Relaxed surfaces of Se7Ta32Ga (P4mm)

Miller indices refer to the conventional cell with roughly a = 6.7 Å, c = 16.4 Å. A slab's termination, or an adsorbate's site, needn't be the most stable one. Unless it was free, the lattice is the bulk crystal's, which may come from another functional.

A (001) slab (1 Ga, 7 Se and 32 Ta atoms), relaxed in r2SCAN+rVV10 with the first 16 atoms held:
40
Lattice="6.6795 0 0 0 6.6795 0 0 0 28.7202" pbc="T T F"
Ta 0 0 11.902
Ta 3.34 0 11.902
Ta 0 3.34 11.902
Ta 3.34 3.34 11.905
Ta 1.669 1.669 13.542
Ta 5.011 1.669 13.542
Ta 1.669 5.011 13.542
Ta 5.011 5.011 13.542
Ta 3.34 0 15.138
Ta 0 3.34 15.138
Ta 3.34 3.34 15.141
Ta 0 0 15.157
Ta 1.672 1.672 16.771
Ta 5.008 1.672 16.771
Ta 1.672 5.008 16.771
Ta 5.008 5.008 16.771
Se 1.67 1.67 7.448
Se 5.01 1.67 7.448
Se 1.67 5.01 7.448
Se 5.01 5.01 7.448
Ta 0 0 8.693
Ta 3.34 0 8.697
Ta 0 3.34 8.697
Ta 3.34 3.34 8.701
Ta 1.67 1.67 10.314
Ta 5.009 1.67 10.314
Ta 1.67 5.009 10.314
Ta 5.009 5.009 10.314
Ta 0 0 18.347
Ta 3.34 0 18.363
Ta 0 3.34 18.363
Ta 3.34 3.34 18.4
Ta 1.667 1.667 19.994
Ta 5.012 1.667 19.994
Ta 1.667 5.012 19.994
Ta 5.012 5.012 19.994
Ga 0 0 21.19
Se 3.34 0 21.199
Se 0 3.34 21.199
Se 3.34 3.34 21.249
